Relaxed structures from a DFT study of an interstitial O2 molecule in amorphous In-Ga-Zn oxide (In:Ga:Zn = 3:1:1)

They can include metastable forms and reference structures, such as a clean host or a free molecule. Learned potentials proposed many of the starting structures, and made any amorphous part.

A periodic cell (Ga14In42O100Zn14, net moment 2 μB), relaxed in r2SCAN:
170
Lattice="12.9117 0 0 0 12.9117 0 0 0 12.9117" pbc="T T T"
O 7.91 2.814 0.032
O 2.442 5.436 0.049
O 0.637 3.408 0.093
O 10.653 3.098 0.174
O 12.277 5.971 0.292
O 10.068 7.929 0.316
O 2.126 8.255 0.495
In 12.123 1.728 0.656
O 10.917 12.752 0.716
O 8.979 5.605 0.826
O 8.019 12.446 0.788
O 4.875 8.802 0.851
In 6.088 11.277 0.873
Zn 8.554 9.035 1.029
In 3.686 6.9 1.132
O 0.842 0.513 1.226
O 3.832 11.468 1.178
O 12.052 9.548 1.305
In 3.934 0.747 1.473
In 7.047 1.489 1.46
In 0.887 5.188 1.5
Ga 7.155 6.018 1.51
In 12.764 11.569 1.487
O 3.048 2.742 1.742
In 9.257 3.686 1.696
In 10.891 6.465 1.72
O 5.327 5.819 1.891
Zn 0.844 8.599 1.903
O 5.777 0.09 2.293
O 7.425 7.713 2.414
O 9.288 10.224 2.385
In 9.535 12.431 2.384
O 8.971 1.684 2.546
O 5.893 2.942 2.555
O 10.888 4.57 2.596
O 0.173 6.96 2.721
O 2.801 5.827 2.823
In 4.163 4.149 2.912
O 7.845 4.832 2.907
In 5.556 8.691 2.887
O 1.111 10.402 2.873
O 6.445 10.541 2.949
Zn 2.99 11.07 2.951
O 12.241 1.787 3.147
In 1.524 2.011 3.144
Zn 10.985 9.634 3.077
O 11.41 11.714 3.211
O 2.901 0.184 3.269
O 0.825 4.091 3.335
O 3.606 9.221 3.343
O 10.166 7.462 3.401
Zn 8.112 10.253 3.946
Ga 6.728 3.852 3.999
Zn 6.25 12.297 3.997
In 11.801 3.691 4.178
In 1.341 6.066 4.346
In 8.301 7.22 4.295
O 8.295 12.214 4.304
Zn 9.171 2.074 4.428
O 3.219 2.782 4.5
In 12.171 0.116 4.608
O 11.81 9.03 4.745
O 5.2 4.595 4.795
O 7.308 2.352 4.93
Ga 11.3 7.297 4.881
In 0.727 9.933 4.91
O 5.638 8.193 5.025
O 1.129 0.94 5.13
O 12.197 5.746 5.112
In 3.355 0.767 5.297
O 9.965 3.615 5.346
O 7.554 5.712 5.429
O 1.718 7.908 5.422
In 3.667 8.8 5.383
O 8.216 9.058 5.441
O 5.064 12.536 5.43
O 10.436 0.926 5.477
O 2.566 10.639 5.594
Zn 5.709 6.323 5.761
O 12.722 11.519 5.982
O 12.439 3.053 6.215
In 3.546 3.991 6.244
O 9.999 7.191 6.223
In 9.165 12.407 6.238
O 1.674 5.072 6.289
O 3.942 6.192 6.633
Ga 0.829 1.903 6.683
Ga 7.031 2.135 6.7
In 9.069 5.071 6.679
Zn 6.597 9.045 6.835
Ga 9.583 8.898 6.938
O 10.062 10.731 6.893
Zn 10.571 2.447 6.994
O 2.618 2.078 7.086
In 12.622 5.031 7.055
O 7.587 0.364 7.258
O 5.335 1.739 7.279
In 2.159 7.067 7.442
Ga 2.516 10.633 7.457
In 5.456 12.441 7.484
O 7.986 3.387 7.588
O 6.068 7.243 7.645
O 3.382 8.973 7.6
O 3.305 12.259 7.741
In 11.972 10.901 7.813
O 10.829 4.383 7.865
O 0.135 6.881 7.889
O 5.892 10.477 7.937
O 4.55 4.153 8.134
O 8.259 9.043 8.215
O 10.059 1.091 8.331
O 0.299 1.162 8.305
Ga 4.794 5.996 8.434
O 0.988 10.228 8.39
O 8.731 5.769 8.646
O 11.015 8.968 8.556
In 2.258 0.748 8.882
Ga 5.048 2.575 8.923
O 1.652 4.083 9.102
In 7.404 7.359 9.233
Zn 7.406 4.258 9.296
O 3.289 6.788 9.283
In 8.088 0.709 9.364
Zn 4.034 8.665 9.495
Ga 10.141 4.73 9.551
O 5.973 12.776 9.596
In 12.167 7.454 9.677
O 11.89 11.741 9.714
In 11.611 1.009 9.804
O 6.115 5.669 9.805
O 3.768 1.741 9.893
O 6.678 2.474 9.899
In 9.574 9.779 9.898
O 1.462 3.345 10.045
In 6.383 10.727 10.048
O 8.373 11.543 10.2
O 5.844 8.715 10.347
O 11.182 3.279 10.412
In 0.789 10.596 10.499
O 2.165 12.356 10.518
O 0.654 6.063 10.582
O 10.857 6.076 10.627
O 8.659 8.068 10.71
O 2.592 9.233 10.787
O 8.771 4.343 10.854
O 9.424 1.093 11.021
In 4.428 0.183 11.169
O 12.534 8.877 11.174
In 2.242 7.081 11.383
O 12.745 1.016 11.577
In 12.347 4.622 11.644
Zn 5.366 5.542 11.606
Ga 9.455 2.828 11.714
O 4.987 11.131 11.713
O 10.239 10.364 11.821
Zn 6.229 2.69 11.854
O 4.684 3.811 11.893
In 9.061 6.449 11.871
O 4.312 7.113 11.936
In 9.417 12.205 12.149
Ga 1.357 0.137 12.184
Ga 5.958 8.302 12.248
O 2.918 1.126 12.475
In 2.797 3.315 12.611
O 6.894 6.653 12.558
Ga 11.347 9.113 12.572
O 1.12 11.178 12.601
O 5.588 1.034 12.749
In 3.171 10.031 12.708
O 7.17 9.697 12.794

A periodic cell (Ga14In42O100Zn14, net moment 2 μB), relaxed in HSE06:
170
Lattice="12.9117 0 0 0 12.9117 0 0 0 12.9117" pbc="T T T"
O 7.892 2.82 0.035
O 0.633 3.42 0.056
O 2.427 5.443 0.078
O 10.622 3.059 0.19
O 12.231 5.935 0.317
O 10.072 7.93 0.322
O 2.138 8.263 0.503
In 12.124 1.728 0.574
O 10.914 12.749 0.693
O 8.967 5.604 0.84
O 8.027 12.44 0.776
O 4.867 8.766 0.872
In 6.089 11.277 0.871
Zn 8.553 9.025 1.049
In 3.685 6.887 1.136
O 0.807 0.536 1.21
O 3.836 11.47 1.161
O 12.057 9.577 1.285
In 7.049 1.476 1.44
In 3.95 0.766 1.468
In 0.869 5.198 1.495
Ga 7.133 5.995 1.526
In 12.76 11.591 1.479
O 3.028 2.746 1.745
In 9.247 3.673 1.697
In 10.857 6.445 1.732
O 5.304 5.751 1.839
Zn 0.838 8.614 1.896
O 5.783 0.073 2.266
O 9.295 10.231 2.39
In 9.54 12.439 2.363
O 8.957 1.671 2.548
O 7.388 7.681 2.454
O 5.825 2.861 2.555
O 10.847 4.564 2.626
O 0.187 6.96 2.704
O 2.821 5.844 2.849
In 4.144 4.153 2.907
O 7.795 4.749 2.875
In 5.546 8.714 2.901
O 1.098 10.425 2.876
O 6.442 10.544 2.947
Zn 2.979 11.089 2.926
In 1.505 2.023 3.138
Zn 11.007 9.666 3.058
O 2.9 0.215 3.243
O 12.256 1.795 3.21
O 11.41 11.754 3.198
O 0.812 4.108 3.309
O 10.155 7.456 3.403
O 3.614 9.263 3.361
Zn 8.108 10.268 3.936
Ga 6.688 3.766 3.96
Zn 6.24 12.31 3.989
In 11.807 3.699 4.181
In 1.341 6.077 4.333
In 8.307 7.265 4.32
O 8.291 12.216 4.298
Zn 9.184 2.066 4.434
O 3.195 2.811 4.493
In 12.169 0.124 4.625
O 11.841 9.028 4.697
O 5.216 4.572 4.78
O 7.318 2.328 4.936
Ga 11.3 7.314 4.87
In 0.728 9.956 4.91
O 5.607 8.192 5.029
O 1.141 0.924 5.139
O 12.2 5.765 5.102
In 3.364 0.809 5.255
O 9.982 3.605 5.36
O 7.586 5.761 5.436
O 1.727 7.902 5.423
In 3.651 8.811 5.38
O 8.205 9.084 5.448
O 5.05 12.567 5.427
O 10.429 0.906 5.501
O 2.545 10.627 5.626
Zn 5.718 6.312 5.748
O 12.687 11.507 5.985
O 12.466 3.066 6.222
In 3.547 4.002 6.236
O 10.018 7.229 6.222
In 9.156 12.378 6.213
O 1.672 5.079 6.27
O 3.953 6.159 6.634
Ga 0.86 1.915 6.674
Ga 7.054 2.12 6.707
In 9.064 5.059 6.677
Zn 6.582 9.029 6.848
Ga 9.574 8.906 6.949
O 10.058 10.731 6.911
Zn 10.589 2.456 7.003
In 12.619 5.054 7.032
O 2.656 2.052 7.056
O 7.625 0.357 7.269
O 5.37 1.716 7.29
In 2.176 7.051 7.431
Ga 2.517 10.604 7.483
In 5.454 12.442 7.48
O 7.986 3.391 7.578
O 3.385 8.951 7.603
O 6.061 7.233 7.658
In 11.97 10.888 7.828
O 3.334 12.201 7.805
O 10.84 4.412 7.863
O 0.166 6.861 7.92
O 5.919 10.495 7.929
O 4.563 4.13 8.119
O 8.259 9.014 8.227
O 0.35 1.205 8.314
O 10.083 1.14 8.378
Ga 4.794 5.972 8.431
O 0.983 10.22 8.406
O 8.73 5.758 8.64
O 11.008 8.98 8.585
In 2.283 0.717 8.868
Ga 5.057 2.557 8.917
O 1.709 4.075 9.038
In 7.397 7.333 9.233
Zn 7.417 4.249 9.298
O 3.293 6.768 9.272
In 8.098 0.693 9.369
Zn 4.033 8.632 9.513
Ga 10.153 4.745 9.553
O 5.985 12.775 9.594
In 12.18 7.47 9.682
O 11.939 11.771 9.696
In 11.65 1.016 9.782
O 6.112 5.656 9.804
O 3.777 1.716 9.877
O 6.679 2.472 9.898
In 9.536 9.742 9.911
O 1.528 3.438 10.026
In 6.369 10.732 10.035
O 8.364 11.521 10.199
O 11.197 3.312 10.432
O 5.843 8.727 10.363
In 0.795 10.607 10.505
O 2.172 12.358 10.524
O 0.653 6.105 10.625
O 10.854 6.104 10.619
O 8.63 8.038 10.718
O 2.595 9.235 10.805
O 8.785 4.351 10.858
O 9.389 1.091 11.035
In 4.433 0.183 11.17
O 12.529 8.898 11.173
In 2.241 7.099 11.407
O 12.763 1.015 11.548
In 12.354 4.658 11.632
Zn 5.356 5.543 11.607
Ga 9.439 2.827 11.716
O 5.001 11.143 11.713
Zn 6.208 2.695 11.849
O 10.225 10.36 11.803
O 4.656 3.812 11.889
In 9.059 6.442 11.887
O 4.298 7.112 11.937
In 9.415 12.201 12.138
Ga 1.372 0.14 12.177
Ga 5.958 8.293 12.261
O 2.923 1.132 12.481
In 2.79 3.324 12.633
O 6.888 6.647 12.575
Ga 11.338 9.123 12.567
O 1.125 11.193 12.602
O 5.58 1.04 12.744
In 3.176 10.029 12.712
O 7.152 9.683 12.837

A periodic cell (Ga14In42O100Zn14, charge -1, net moment 1 μB), relaxed in r2SCAN:
170
Lattice="12.9117 0 0 0 12.9117 0 0 0 12.9117" pbc="T T T"
O 7.917 2.836 0.004
O 10.629 3.072 0.189
O 0.616 3.409 0.207
O 12.296 5.958 0.237
O 10.098 7.937 0.302
O 2.146 8.276 0.473
In 12.133 1.759 0.665
O 10.935 12.762 0.703
O 8.998 5.624 0.807
O 4.884 8.803 0.833
In 6.102 11.301 0.845
O 8.038 12.46 0.762
Zn 8.582 9.059 0.984
In 3.695 6.891 1.082
O 3.86 11.489 1.139
O 0.855 0.52 1.217
O 12.075 9.556 1.288
In 3.965 0.788 1.433
In 7.07 1.505 1.428
In 0.9 5.181 1.474
Ga 7.178 6.041 1.484
In 12.776 11.58 1.464
O 3.058 2.77 1.675
In 9.268 3.704 1.68
In 10.931 6.466 1.687
O 5.347 5.839 1.862
Zn 0.867 8.608 1.885
O 5.797 0.11 2.269
O 7.442 7.73 2.402
O 9.304 10.227 2.365
In 9.543 12.439 2.359
O 8.978 1.693 2.531
O 5.898 2.946 2.527
O 10.893 4.592 2.599
O 0.187 6.965 2.694
O 2.809 5.841 2.783
In 4.171 4.16 2.861
O 7.85 4.839 2.879
In 5.563 8.703 2.865
O 1.132 10.42 2.853
O 6.454 10.557 2.921
Zn 3.009 11.109 2.912
O 12.238 1.818 3.112
In 1.537 2.037 3.079
Zn 11.001 9.629 3.06
O 2.937 0.208 3.224
O 11.415 11.716 3.184
O 0.848 4.112 3.343
O 10.207 7.467 3.382
O 3.633 9.287 3.35
Zn 8.116 10.266 3.915
Ga 6.728 3.863 3.965
Zn 6.245 12.308 3.974
In 11.826 3.718 4.174
In 1.362 6.081 4.329
In 8.338 7.253 4.279
O 8.294 12.226 4.271
Zn 9.184 2.105 4.404
O 3.245 2.807 4.453
In 12.169 0.14 4.555
O 11.846 9.032 4.722
O 5.213 4.623 4.759
O 7.319 2.375 4.907
Ga 11.335 7.298 4.875
In 0.753 9.957 4.895
O 1.138 0.95 5.046
O 5.653 8.226 5.006
O 12.231 5.749 5.131
In 3.363 0.797 5.251
O 9.984 3.634 5.332
O 10.44 0.944 5.446
O 7.58 5.748 5.408
O 1.759 7.933 5.392
In 3.694 8.869 5.391
O 8.244 9.092 5.424
O 5.067 12.559 5.416
O 2.57 10.698 5.608
Zn 5.73 6.351 5.727
O 12.718 11.545 5.928
O 12.461 3.043 6.206
In 3.564 3.999 6.22
O 10.014 7.222 6.2
In 9.157 12.428 6.199
O 1.715 5.088 6.277
Ga 0.817 1.839 6.638
O 3.972 6.226 6.61
Ga 7.046 2.164 6.678
In 9.1 5.101 6.658
Zn 6.636 9.074 6.816
Ga 9.625 8.934 6.933
O 10.082 10.776 6.868
O 2.612 2.071 7.012
Zn 10.586 2.467 6.974
In 12.694 4.997 7.088
O 7.594 0.393 7.231
O 5.349 1.776 7.259
In 2.182 7.089 7.421
Ga 2.522 10.708 7.475
In 5.441 12.479 7.479
O 8.001 3.422 7.557
O 6.105 7.275 7.623
O 3.379 9.029 7.593
O 10.857 4.398 7.847
O 0.147 6.907 7.824
In 11.989 11.019 7.788
O 3.312 12.319 7.807
O 5.91 10.508 7.904
O 4.57 4.181 8.106
O 0.256 0.947 8.17
O 8.287 9.08 8.199
O 10.069 1.123 8.311
Ga 4.826 6.025 8.402
O 0.977 10.283 8.374
O 11.035 9.011 8.504
O 8.764 5.793 8.625
In 2.244 0.914 8.903
Ga 5.082 2.616 8.908
O 3.332 6.829 9.249
In 7.443 7.388 9.215
In 8.107 0.731 9.339
O 1.374 3.172 9.339
Zn 7.441 4.289 9.275
Ga 10.177 4.748 9.538
Zn 4.064 8.707 9.465
In 12.179 7.507 9.618
O 6.015 12.793 9.576
O 11.813 11.744 9.728
In 11.626 1.038 9.782
O 6.144 5.695 9.777
O 3.846 1.763 9.901
O 6.717 2.504 9.872
In 9.634 9.822 9.887
In 6.424 10.743 10.012
O 8.406 11.563 10.174
O 5.877 8.735 10.32
O 11.179 3.288 10.415
O 0.678 6.201 10.512
In 0.793 10.642 10.476
O 2.128 12.42 10.48
O 1.397 3.523 10.606
O 10.906 6.097 10.585
O 8.716 8.089 10.683
O 8.793 4.382 10.84
O 2.615 9.273 10.758
O 9.43 1.12 10.998
In 4.443 0.18 11.137
O 12.506 8.947 11.125
In 2.286 7.107 11.332
In 12.503 4.638 11.542
O 12.733 1.024 11.572
Zn 5.404 5.55 11.583
Ga 9.487 2.86 11.69
O 5.005 11.133 11.669
Zn 6.244 2.7 11.829
In 9.115 6.461 11.844
O 4.722 3.833 11.911
O 4.344 7.128 11.902
O 10.203 10.368 11.856
In 9.448 12.244 12.124
Ga 1.36 0.161 12.167
Ga 5.975 8.316 12.226
O 2.939 1.115 12.453
In 2.77 3.312 12.481
O 6.926 6.679 12.532
Ga 11.362 9.134 12.555
O 1.135 11.195 12.58
O 5.616 1.027 12.716
In 3.185 10.047 12.684
O 7.178 9.714 12.775
O 2.434 5.448 12.9

A periodic cell (Ga14In42O100Zn14, charge -1, net moment 1 μB), relaxed in HSE06:
170
Lattice="12.9117 0 0 0 12.9117 0 0 0 12.9117" pbc="T T T"
O 7.904 2.839 0.008
O 2.424 5.455 0.01
O 10.602 3.028 0.208
O 0.612 3.416 0.189
O 12.255 5.914 0.253
O 10.104 7.94 0.305
O 2.16 8.284 0.477
In 12.139 1.758 0.614
O 10.932 12.753 0.687
O 8.99 5.627 0.82
In 6.104 11.303 0.845
O 8.046 12.454 0.752
O 4.879 8.768 0.854
Zn 8.581 9.047 1.006
In 3.694 6.881 1.085
O 3.865 11.488 1.124
O 0.831 0.533 1.204
O 12.079 9.583 1.267
In 3.978 0.809 1.428
In 7.073 1.493 1.41
In 0.886 5.185 1.465
Ga 7.157 6.022 1.499
In 12.774 11.598 1.456
O 3.04 2.775 1.674
In 9.259 3.694 1.678
In 10.909 6.449 1.696
O 5.324 5.777 1.815
Zn 0.861 8.619 1.873
O 5.802 0.096 2.244
In 9.549 12.447 2.343
O 7.406 7.7 2.44
O 9.31 10.234 2.371
O 8.965 1.681 2.534
O 5.838 2.873 2.526
O 10.855 4.587 2.624
O 0.195 6.963 2.672
O 2.823 5.855 2.801
In 4.154 4.163 2.853
O 7.804 4.766 2.85
In 5.554 8.728 2.878
O 1.12 10.438 2.853
O 6.452 10.562 2.922
Zn 2.999 11.127 2.889
Zn 11.021 9.658 3.04
In 1.524 2.051 3.072
O 2.936 0.239 3.201
O 12.255 1.825 3.15
O 11.418 11.754 3.174
O 0.835 4.128 3.32
O 10.196 7.459 3.381
O 3.641 9.324 3.364
Ga 6.69 3.787 3.931
Zn 8.114 10.28 3.909
Zn 6.24 12.325 3.967
In 11.83 3.726 4.173
In 1.359 6.091 4.312
In 8.344 7.288 4.298
O 8.295 12.228 4.27
Zn 9.195 2.099 4.41
O 3.224 2.835 4.45
In 12.172 0.15 4.571
O 5.225 4.603 4.745
O 11.874 9.03 4.676
O 7.328 2.356 4.913
Ga 11.332 7.314 4.863
In 0.75 9.98 4.891
O 5.619 8.224 5.011
O 1.146 0.945 5.054
O 12.234 5.77 5.12
In 3.372 0.835 5.213
O 9.999 3.627 5.344
O 7.609 5.79 5.415
O 1.765 7.926 5.389
In 3.674 8.875 5.383
O 8.229 9.108 5.428
O 5.056 12.591 5.412
O 10.439 0.927 5.464
O 2.549 10.683 5.63
Zn 5.736 6.34 5.716
O 12.687 11.535 5.934
O 12.483 3.061 6.206
In 3.561 4.013 6.216
O 10.031 7.255 6.198
In 9.158 12.406 6.18
O 1.71 5.096 6.257
Ga 0.847 1.864 6.633
O 3.98 6.191 6.614
Ga 7.068 2.148 6.685
In 9.094 5.088 6.657
Zn 6.615 9.056 6.827
Ga 9.61 8.938 6.941
O 10.074 10.772 6.881
O 2.647 2.058 6.993
Zn 10.606 2.475 6.984
In 12.689 5.023 7.066
O 7.634 0.386 7.239
O 5.383 1.753 7.27
In 2.197 7.076 7.409
O 8.002 3.424 7.548
Ga 2.522 10.685 7.491
In 5.437 12.48 7.475
O 6.092 7.264 7.636
O 3.382 9.012 7.59
O 10.869 4.424 7.848
In 11.984 10.988 7.799
O 3.331 12.277 7.846
O 0.179 6.891 7.861
O 5.928 10.524 7.895
O 4.584 4.158 8.092
O 0.3 1.007 8.183
O 8.281 9.049 8.209
O 10.093 1.165 8.355
Ga 4.821 6.001 8.404
O 0.975 10.275 8.384
O 11.021 9.02 8.535
O 8.761 5.782 8.618
In 2.271 0.888 8.887
Ga 5.092 2.6 8.903
O 3.331 6.814 9.24
In 7.431 7.36 9.215
In 8.118 0.715 9.343
O 1.438 3.236 9.346
Zn 7.452 4.278 9.279
Ga 10.189 4.763 9.541
Zn 4.062 8.681 9.476
In 12.19 7.521 9.628
O 6.028 12.791 9.571
O 11.873 11.775 9.706
In 11.666 1.04 9.764
O 6.14 5.681 9.777
O 3.859 1.733 9.884
O 6.72 2.5 9.869
In 9.584 9.779 9.898
In 6.407 10.748 9.999
O 8.396 11.541 10.171
O 5.876 8.747 10.336
O 11.19 3.316 10.438
In 0.798 10.655 10.478
O 2.133 12.425 10.482
O 1.427 3.561 10.598
O 10.901 6.125 10.575
O 0.671 6.24 10.56
O 8.68 8.056 10.692
O 8.808 4.386 10.844
O 2.621 9.276 10.774
O 9.399 1.114 11.011
In 4.451 0.18 11.142
O 12.505 8.968 11.123
In 2.289 7.123 11.35
In 12.519 4.653 11.533
O 12.744 1.026 11.557
Zn 5.396 5.55 11.587
Ga 9.482 2.855 11.689
O 5.019 11.146 11.67
Zn 6.231 2.704 11.825
O 10.195 10.367 11.83
O 4.702 3.832 11.903
In 9.117 6.452 11.859
O 4.334 7.127 11.903
In 9.447 12.239 12.117
Ga 1.372 0.166 12.16
Ga 5.976 8.308 12.239
O 2.945 1.121 12.456
In 2.763 3.321 12.486
O 6.92 6.673 12.549
Ga 11.355 9.145 12.547
O 1.142 11.209 12.577
O 5.61 1.033 12.714
In 3.188 10.048 12.686
O 7.161 9.7 12.819

A periodic cell (Ga14In42O100Zn14, charge -2), relaxed in r2SCAN:
170
Lattice="12.9117 0 0 0 12.9117 0 0 0 12.9117" pbc="T T T"
O 7.866 2.888 0.041
O 2.44 5.463 0.064
O 12.186 5.807 0.192
O 10.57 2.997 0.263
O 10.149 7.908 0.274
O 2.159 8.298 0.493
In 12.127 1.76 0.643
Zn 8.788 9.361 0.577
O 8.042 12.454 0.728
O 10.946 12.753 0.691
O 8.973 5.628 0.861
O 4.898 8.809 0.882
In 6.076 11.299 0.859
In 3.693 6.9 1.147
O 0.837 0.546 1.247
O 3.837 11.502 1.166
O 12.095 9.539 1.292
In 7.067 1.495 1.419
In 0.823 5.153 1.409
In 3.978 0.811 1.473
Ga 7.155 6.004 1.546
In 12.768 11.577 1.482
O 3.014 2.776 1.711
In 9.265 3.693 1.739
O 5.31 5.661 1.712
In 10.907 6.445 1.695
Zn 0.878 8.603 1.915
O 5.809 0.082 2.265
O 9.302 10.206 2.27
In 9.528 12.431 2.329
O 8.95 1.659 2.551
O 5.792 2.83 2.568
O 10.894 4.587 2.644
O 0.19 6.921 2.636
O 7.289 7.592 2.586
In 4.135 4.167 2.896
O 7.788 4.711 2.89
O 2.877 5.906 2.902
In 5.55 8.717 2.934
O 1.131 10.417 2.859
O 6.442 10.56 2.919
Zn 2.999 11.118 2.939
Zn 10.966 9.574 3.04
O 12.207 1.839 3.126
In 1.514 2.022 3.127
O 2.949 0.211 3.25
O 11.377 11.701 3.156
O 0.839 4.111 3.274
O 10.194 7.43 3.406
O 3.625 9.304 3.398
Zn 8.128 10.232 3.827
Ga 6.664 3.75 3.967
Zn 6.224 12.301 3.992
In 11.828 3.743 4.24
O 8.276 12.192 4.244
In 1.33 6.059 4.345
Zn 9.162 2.068 4.424
In 8.348 7.321 4.379
In 12.126 0.148 4.523
O 3.223 2.798 4.488
O 11.858 8.963 4.662
O 5.216 4.603 4.788
O 7.286 2.298 4.934
Ga 11.332 7.242 4.911
In 0.733 9.926 4.902
O 1.108 0.937 5.035
O 5.649 8.286 5.103
O 12.246 5.71 5.21
In 3.332 0.78 5.294
O 9.948 3.602 5.337
O 7.577 5.78 5.449
O 1.745 7.929 5.4
In 3.673 8.879 5.44
O 8.288 9.199 5.44
O 5.057 12.551 5.449
O 10.395 0.896 5.469
O 2.53 10.713 5.641
Zn 5.735 6.362 5.76
O 12.603 11.483 5.801
O 12.435 2.986 6.235
In 3.545 3.995 6.239
O 9.983 7.25 6.205
In 9.111 12.343 6.164
O 1.715 5.057 6.276
O 3.97 6.24 6.627
Ga 0.74 1.734 6.699
Ga 7.025 2.139 6.713
In 9.091 5.092 6.666
Zn 6.65 9.099 6.857
O 2.555 2.009 7.033
Zn 10.547 2.463 6.981
Ga 9.685 8.962 7.01
O 10.102 10.835 7.039
O 7.602 0.371 7.254
O 5.325 1.759 7.299
In 12.805 4.827 7.349
In 2.163 7.068 7.428
Ga 2.482 10.719 7.508
In 5.426 12.464 7.525
O 7.968 3.412 7.575
O 3.33 9.039 7.619
O 6.088 7.292 7.67
O 0.149 6.866 7.83
In 12.056 11.37 7.788
O 0.225 0.409 7.927
O 10.796 4.385 7.851
O 3.316 12.297 7.882
O 5.891 10.504 7.981
O 4.546 4.19 8.118
O 8.273 9.089 8.205
O 10.103 1.159 8.368
Ga 4.816 6.041 8.431
O 0.913 10.337 8.38
O 10.994 8.943 8.534
O 8.71 5.793 8.631
In 2.149 0.891 8.906
Ga 5.027 2.623 8.934
O 0.48 2.526 8.972
In 8.118 0.738 9.346
O 0.611 3.966 9.302
Zn 7.391 4.304 9.284
O 3.329 6.855 9.269
In 7.442 7.415 9.25
Ga 10.107 4.752 9.535
Zn 4.073 8.741 9.453
In 12.17 7.513 9.586
O 6.018 12.806 9.624
In 11.712 1.199 9.759
O 6.119 5.715 9.815
O 11.703 11.73 9.832
O 3.742 1.797 9.903
O 6.665 2.525 9.881
In 9.696 9.866 9.896
In 6.436 10.75 10.093
O 8.431 11.563 10.196
O 5.856 8.743 10.353
O 11.016 3.278 10.498
O 10.911 6.085 10.541
In 0.748 10.673 10.479
O 2.08 12.437 10.506
O 0.7 6.307 10.58
O 8.734 8.117 10.713
O 2.612 9.311 10.766
O 8.725 4.446 10.886
O 9.297 1.169 11.044
In 4.417 0.22 11.137
O 12.474 8.986 11.091
In 12.545 4.636 11.345
In 2.331 7.163 11.351
O 12.701 0.988 11.601
Zn 5.431 5.561 11.645
Ga 9.448 2.905 11.723
O 4.955 11.172 11.689
Zn 6.237 2.722 11.834
O 4.684 3.838 11.834
In 9.108 6.455 11.87
O 4.347 7.128 11.954
O 10.089 10.308 12.016
In 9.498 12.297 12.089
Ga 1.35 0.175 12.196
Ga 5.957 8.31 12.259
O 2.928 1.132 12.48
In 2.816 3.338 12.559
O 6.934 6.703 12.57
Ga 11.419 9.107 12.558
O 1.118 11.208 12.604
O 5.583 1.064 12.73
O 7.124 9.775 12.691
In 3.168 10.081 12.695
O 0.672 3.399 12.841
